Relaxed surfaces of NiPd5 (P4/mmm)

Miller indices refer to the conventional cell with roughly a = 2.8 Å, c = 11.5 Å. A slab's termination, or an adsorbate's site, needn't be the most stable one. Unless it was free, the lattice is the bulk crystal's, which may come from another functional.

A (110) slab (6 Ni and 30 Pd atoms, net moment 15.9 μB), relaxed in r2SCAN:
36
Lattice="3.8866 0 0 0 11.352 0 0 0 23.9966" pbc="T T F"
Pd 1.943 1.66 7.15
Pd 1.943 9.692 7.15
Pd 0 3.703 7.159
Pd 1.943 5.676 7.156
Pd 0 7.649 7.159
Ni 0 0 7.273
Ni 1.943 0 9.101
Pd 0 1.705 9.095
Pd 1.943 3.683 9.075
Pd 0 5.676 9.069
Pd 1.943 7.669 9.075
Pd 0 9.647 9.095
Ni 0 0 11.021
Pd 1.943 1.69 11.036
Pd 0 3.709 11.023
Pd 1.943 5.676 11.008
Pd 0 7.643 11.023
Pd 1.943 9.662 11.036
Ni 1.943 0 12.975
Pd 0 1.69 12.961
Pd 1.943 3.709 12.974
Pd 0 5.676 12.988
Pd 1.943 7.643 12.974
Pd 0 9.662 12.961
Ni 0 0 14.896
Pd 1.943 1.705 14.902
Pd 0 3.683 14.922
Pd 1.943 5.676 14.927
Pd 0 7.669 14.922
Pd 1.943 9.647 14.902
Ni 1.943 0 16.724
Pd 0 1.66 16.847
Pd 1.943 3.703 16.837
Pd 0 5.676 16.84
Pd 1.943 7.649 16.837
Pd 0 9.692 16.847

A (213) slab (9 Ni and 45 Pd atoms, net moment 25.5 μB), relaxed in r2SCAN:
54
Lattice="6.1453 0 0 -1.2291 11.9358 0 0 0 23.7598" pbc="T T F"
Pd 3.089 2.459 7.346
Pd 4.913 4.685 7.302
Pd 0.624 6.737 7.263
Pd 2.448 8.818 7.259
Pd 4.315 10.916 7.257
Ni 1.134 0.811 7.42
Pd 1.834 11.324 8.215
Pd 2.453 5.036 8.333
Pd 4.287 7.133 8.286
Pd -0.003 9.197 8.283
Ni 4.971 1.158 8.44
Pd 0.597 3.027 8.41
Pd 1.859 7.478 9.527
Pd 3.695 9.543 9.528
Pd -0.593 11.613 9.549
Ni 2.452 1.537 9.579
Pd 4.311 3.321 9.616
Pd 0.008 5.432 9.569
Pd 4.274 0.043 10.663
Ni 0.005 1.895 10.716
Pd 3.704 5.819 10.711
Pd -0.604 7.873 10.688
Pd 1.234 9.917 10.676
Pd 1.861 3.739 10.783
Pd 1.836 0.475 11.836
Ni 3.687 2.278 11.88
Pd 5.538 4.082 11.924
Pd 1.234 6.206 11.88
Pd 3.073 8.246 11.88
Pd 4.912 10.286 11.88
Pd 5.513 0.818 12.977
Ni 1.224 2.661 13.044
Pd 2.441 10.673 13.048
Pd 3.101 4.513 13.097
Pd 4.911 6.575 13.084
Pd 0.604 8.619 13.072
Pd 3.064 1.235 14.144
Ni 4.922 3.019 14.18
Pd 0.593 4.878 14.21
Pd 2.45 6.949 14.232
Pd 4.286 9.014 14.233
Pd -0.008 11.06 14.19
Pd 0.633 1.529 15.35
Ni 2.403 3.399 15.32
Pd 3.692 11.456 15.427
Pd 4.311 5.168 15.545
Pd 0.003 7.295 15.476
Pd 1.858 9.359 15.474
Ni 0.095 3.745 16.34
Pd 4.286 2.097 16.414
Pd 1.83 5.576 16.503
Pd 3.697 7.674 16.501
Pd -0.624 9.755 16.497
Pd 1.232 11.807 16.458

A (104) slab (12 Ni and 60 Pd atoms, net moment 33.3 μB), relaxed in r2SCAN:
72
Lattice="2.7483 0 0 0 31.6048 0 0 0 26.1257" pbc="T T F"
Pd 1.374 3.21 7.211
Pd 0 5.545 7.569
Pd 0 21.366 7.636
Pd 1.374 7.921 7.946
Pd 1.374 23.743 7.973
Ni 0 10.063 8.207
Ni 0 25.865 8.204
Pd 1.374 12.238 8.374
Pd 1.374 28.039 8.364
Pd 0 14.639 8.721
Pd 0 30.434 8.69
Pd 1.374 1.191 8.99
Pd 1.374 16.998 9.058
Pd 0 19.344 9.409
Pd 0 3.556 9.533
Pd 1.374 5.955 9.938
Pd 1.374 21.746 9.956
Ni 0 8.154 10.094
Ni 0 23.946 10.117
Pd 1.374 10.363 10.369
Pd 1.374 26.154 10.363
Pd 0 12.745 10.733
Pd 0 28.546 10.717
Pd 1.374 30.923 11.028
Pd 1.374 15.118 11.066
Pd 0 1.666 11.442
Pd 0 17.492 11.43
Pd 1.374 4.053 11.901
Pd 1.374 19.856 11.868
Ni 0 6.242 12.071
Ni 0 22.032 12.101
Pd 1.374 8.428 12.267
Pd 1.374 24.21 12.282
Pd 0 10.822 12.736
Pd 0 26.612 12.722
Pd 1.374 13.192 13.073
Pd 1.374 28.988 13.053
Pd 0 15.568 13.404
Pd 0 31.357 13.389
Pd 1.374 17.969 13.844
Pd 1.374 2.146 13.858
Ni 0 20.147 14.025
Ni 0 4.333 14.054
Pd 1.374 6.521 14.225
Pd 1.374 22.323 14.258
Pd 0 8.908 14.683
Pd 0 24.688 14.696
Pd 1.374 11.256 15.097
Pd 1.374 27.061 15.06
Pd 0 13.633 15.409
Pd 0 29.434 15.392
Pd 1.374 0.211 15.757
Pd 1.374 16.025 15.763
Ni 0 2.42 16.032
Ni 0 18.233 16.009
Pd 1.374 4.62 16.188
Pd 1.374 20.433 16.17
Pd 0 7.018 16.593
Pd 0 22.835 16.717
Pd 1.374 9.384 17.136
Pd 1.374 25.181 17.068
Pd 0 11.745 17.436
Pd 0 27.54 17.404
Pd 1.374 14.14 17.762
Pd 1.374 29.941 17.751
Ni 0 0.511 17.919
Ni 0 16.314 17.922
Pd 1.374 2.653 18.179
Pd 1.374 18.436 18.153
Pd 0 20.813 18.489
Pd 0 5.029 18.557
Pd 1.374 7.365 18.915

A (104) slab (6 Ni and 30 Pd atoms, net moment 16.7 μB), relaxed in r2SCAN with the first 14 atoms held:
36
Lattice="2.7483 0 0 0 15.8024 0 0 0 25.733" pbc="T T F"
Pd 0 12.719 10.696
Pd 1.374 15.1 11.089
Pd 0 1.679 11.481
Pd 1.374 4.077 11.891
Ni 0 6.243 12.076
Pd 1.374 8.409 12.26
Pd 0 10.808 12.67
Pd 1.374 13.188 13.063
Pd 0 15.569 13.456
Pd 1.374 2.165 13.865
Ni 0 4.331 14.05
Pd 1.374 6.497 14.235
Pd 0 8.896 14.644
Pd 1.374 11.277 15.037
Pd 1.374 3.171 7.236
Pd 0 5.515 7.563
Pd 1.374 7.896 7.926
Ni 0 10.042 8.165
Pd 1.374 12.219 8.338
Pd 0 14.617 8.73
Pd 1.374 1.17 9.043
Pd 0 3.548 9.545
Pd 1.374 5.949 9.93
Ni 0 8.137 10.076
Pd 1.374 10.334 10.323
Pd 0 13.642 15.413
Pd 1.374 0.23 15.802
Ni 0 2.437 16.028
Pd 1.374 4.639 16.193
Pd 0 7.043 16.69
Pd 1.374 9.385 17.021
Pd 0 11.735 17.393
Pd 1.374 14.133 17.774
Ni 0 0.51 17.958
Pd 1.374 2.638 18.173
Pd 0 5.025 18.497

A (104) slab (6 Ni and 30 Pd atoms, net moment 17.2 μB), relaxed in r2SCAN with the first 14 atoms held:
36
Lattice="2.7483 0 0 0 15.8024 0 0 0 25.7159" pbc="T T F"
Pd 1.374 12.233 10.679
Pd 0 14.631 11.089
Pd 1.374 1.21 11.481
Pd 0 3.591 11.874
Pd 1.374 5.989 12.284
Ni 0 8.155 12.468
Pd 1.374 10.321 12.653
Pd 0 12.719 13.063
Pd 1.374 15.1 13.456
Pd 0 1.679 13.848
Pd 1.374 4.077 14.258
Ni 0 6.243 14.443
Pd 1.374 8.409 14.627
Pd 0 10.808 15.037
Pd 0 2.75 7.258
Pd 1.374 5.086 7.544
Pd 0 7.417 7.935
Pd 1.374 9.813 8.317
Ni 0 11.96 8.524
Pd 1.374 14.133 8.722
Pd 0 0.723 9.061
Pd 1.374 3.109 9.548
Pd 0 5.489 9.915
Pd 1.374 7.866 10.313
Ni 0 10.046 10.468
Pd 1.374 13.167 15.419
Pd 0 15.536 15.8
Pd 1.374 2.136 16.182
Ni 0 4.361 16.41
Pd 1.374 6.555 16.649
Pd 0 8.921 17.009
Pd 1.374 11.257 17.418
Pd 0 13.611 17.773
Pd 1.374 0.203 18.158
Ni 0 2.355 18.332
Pd 1.374 4.474 18.517

A (102) slab (5 Ni and 25 Pd atoms, net moment 14 μB), relaxed in r2SCAN with the first 11 atoms held:
30
Lattice="2.7483 0 0 0 12.6127 0 0 0 26.1451" pbc="T T F"
Pd 1.374 9.937 11.082
Ni 0 7.822 11.584
Pd 1.374 5.707 12.087
Pd 0 3.301 12.449
Pd 1.374 0.917 12.821
Pd 0 11.145 13.194
Pd 1.374 8.739 13.555
Ni 0 6.624 14.058
Pd 1.374 4.509 14.561
Pd 0 2.103 14.922
Pd 1.374 12.332 15.295
Pd 1.374 8.081 7.247
Pd 0 5.661 7.528
Pd 1.374 3.306 7.866
Pd 0 0.935 8.253
Pd 1.374 11.145 8.579
Ni 0 9.02 9.142
Pd 1.374 6.862 9.644
Pd 0 4.468 9.997
Pd 1.374 2.104 10.353
Pd 0 12.335 10.714
Pd 0 9.967 15.648
Pd 1.374 7.573 15.999
Ni 0 5.415 16.575
Pd 1.374 3.182 17.052
Pd 0 0.858 17.415
Pd 1.374 11.149 17.776
Pd 0 8.822 18.115
Pd 1.374 6.487 18.513
Ni 0 4.399 18.739

A (106) slab (7 Ni and 35 Pd atoms, net moment 19.7 μB), relaxed in r2SCAN with the first 15 atoms held:
42
Lattice="2.7483 0 0 0 20.0194 0 0 0 25.0179" pbc="T T F"
Ni 0 6.437 11.036
Pd 0 13.058 10.961
Pd 0 19.835 11.111
Pd 1.374 8.524 11.644
Pd 1.374 15.315 11.815
Pd 1.374 2.086 11.986
Pd 0 10.795 12.519
Ni 0 4.173 12.594
Pd 0 17.572 12.67
Pd 1.374 6.261 13.203
Pd 1.374 13.051 13.374
Pd 1.374 19.842 13.545
Pd 0 8.531 14.077
Ni 0 1.91 14.153
Pd 0 15.308 14.228
Pd 1.374 2.114 7.223
Pd 1.374 8.938 7.373
Pd 0 4.326 8.013
Ni 0 10.973 7.971
Pd 0 17.603 7.958
Pd 1.374 13.053 8.554
Pd 1.374 19.846 8.632
Pd 1.374 6.552 8.819
Pd 0 15.322 9.363
Ni 0 8.657 9.469
Pd 0 2.035 9.575
Pd 1.374 10.788 10.128
Pd 1.374 17.581 10.284
Pd 1.374 4.318 10.424
Pd 1.374 4.041 14.754
Pd 1.374 10.799 14.891
Pd 1.374 17.579 15.061
Pd 0 6.306 15.704
Ni 0 19.71 15.719
Pd 0 13.049 15.83
Pd 1.374 1.785 16.352
Pd 1.374 8.518 16.485
Pd 1.374 15.317 16.635
Pd 0 4.027 17.111
Pd 0 10.748 17.219
Ni 0 17.394 17.219
Pd 1.374 19.428 17.816

A (212) slab (9 Ni and 45 Pd atoms, net moment 25.3 μB), relaxed in r2SCAN with the first 20 atoms held:
54
Lattice="6.1453 0 0 1.2291 11.6151 0 0 0 24.8469" pbc="T T F"
Ni 3.687 1.561 10.5
Pd 5.531 3.337 10.744
Pd 1.229 5.43 10.919
Pd 3.073 7.498 11.1
Pd 4.916 9.567 11.281
Pd 5.531 0.044 11.457
Ni 1.229 1.821 11.701
Pd 3.073 3.597 11.945
Pd 4.916 5.69 12.121
Pd 6.76 7.758 12.301
Pd 2.458 9.827 12.482
Pd 3.073 0.304 12.658
Ni 4.916 2.081 12.902
Pd 0.615 3.857 13.146
Pd 2.458 5.95 13.322
Pd 4.302 8.018 13.503
Pd 6.145 10.087 13.683
Pd 0.615 0.565 13.859
Ni 2.458 2.341 14.103
Pd 4.302 4.117 14.347
Pd 0.65 2.521 7.263
Pd 2.468 4.657 7.414
Pd 4.289 6.717 7.589
Pd 6.127 8.772 7.772
Pd 1.822 10.916 7.915
Ni 2.422 1.044 8.208
Pd 4.271 2.786 8.328
Pd 6.117 4.924 8.466
Pd 1.819 7.002 8.65
Pd 3.658 9.07 8.821
Pd 5.49 11.147 8.976
Ni 6.125 1.304 9.331
Pd 1.846 3.134 9.586
Pd 3.701 5.169 9.742
Pd 5.533 7.232 9.913
Pd 1.236 9.305 10.086
Pd 3.087 11.38 10.265
Pd 6.12 6.216 14.527
Pd 1.833 8.278 14.694
Pd 3.681 10.326 14.859
Pd 4.31 0.78 15.027
Ni 6.21 2.596 15.324
Pd 1.897 4.474 15.536
Pd 3.72 6.469 15.782
Pd 5.552 8.512 15.965
Pd 1.24 10.58 16.133
Pd 1.884 0.953 16.303
Ni 3.631 2.847 16.424
Pd 5.523 4.599 16.737
Pd 1.232 6.753 16.862
Pd 3.066 8.8 17.028
Pd 4.927 10.823 17.209
Pd 5.459 1.385 17.393
Ni 1.232 3.033 17.377

A (221) slab (11 Ni and 55 Pd atoms, net moment 29.2 μB), relaxed in r2SCAN with the first 25 atoms held:
66
Lattice="3.8866 0 0 1.9433 22.787 0 0 0 24.7581" pbc="T T F"
Pd 1.943 3.182 10.503
Pd 3.887 5.158 10.672
Pd 1.943 7.134 10.841
Pd 3.887 9.135 11.012
Ni 1.943 10.813 11.156
Pd 3.887 12.492 11.3
Pd 1.943 14.493 11.471
Pd 3.887 16.469 11.64
Pd 1.943 18.445 11.809
Pd 3.887 20.446 11.981
Ni 1.943 22.124 12.124
Pd 1.943 1.015 12.268
Pd 3.887 3.016 12.439
Pd 1.943 4.992 12.608
Pd 3.887 6.969 12.777
Pd 1.943 8.969 12.949
Ni 3.887 10.648 13.092
Pd 1.943 12.326 13.236
Pd 3.887 14.327 13.407
Pd 1.943 16.303 13.576
Pd 3.887 18.279 13.746
Pd 1.943 20.28 13.917
Ni 3.887 21.958 14.06
Pd 3.887 0.85 14.204
Pd 1.943 2.85 14.375
Pd 3.886 9.592 7.209
Ni 1.954 11.177 7.429
Pd 3.898 12.804 7.445
Pd 1.946 14.862 7.619
Pd 3.888 16.806 7.78
Pd 1.944 18.754 7.956
Pd 3.91 20.807 8.117
Pd 1.922 1.333 8.397
Ni 1.941 22.453 8.383
Pd 3.89 3.372 8.585
Pd 1.945 5.317 8.746
Pd 3.885 7.262 8.864
Pd 1.933 9.201 9.088
Ni 3.891 10.981 9.259
Pd 1.955 12.701 9.391
Pd 3.891 14.668 9.531
Pd 1.944 16.638 9.706
Pd 3.891 18.615 9.866
Pd 1.963 20.581 10.052
Ni 3.889 22.292 10.195
Pd 3.869 1.219 10.335
Pd 3.887 4.827 14.544
Pd 1.948 6.801 14.716
Pd 3.906 8.767 14.881
Ni 1.944 10.478 15.024
Pd 3.87 12.177 15.166
Pd 1.941 14.133 15.334
Pd 3.887 16.123 15.464
Pd 1.943 18.173 15.686
Pd 3.885 20.157 15.925
Ni 1.94 21.767 15.922
Pd 1.943 0.645 16.137
Pd 3.886 2.704 16.277
Pd 1.944 4.657 16.468
Pd 3.888 6.608 16.628
Pd 1.967 8.649 16.82
Ni 3.891 10.313 16.839
Pd 1.923 11.956 17.104
Pd 3.888 14.017 17.244
Pd 1.945 15.953 17.381
Pd 3.887 17.847 17.48
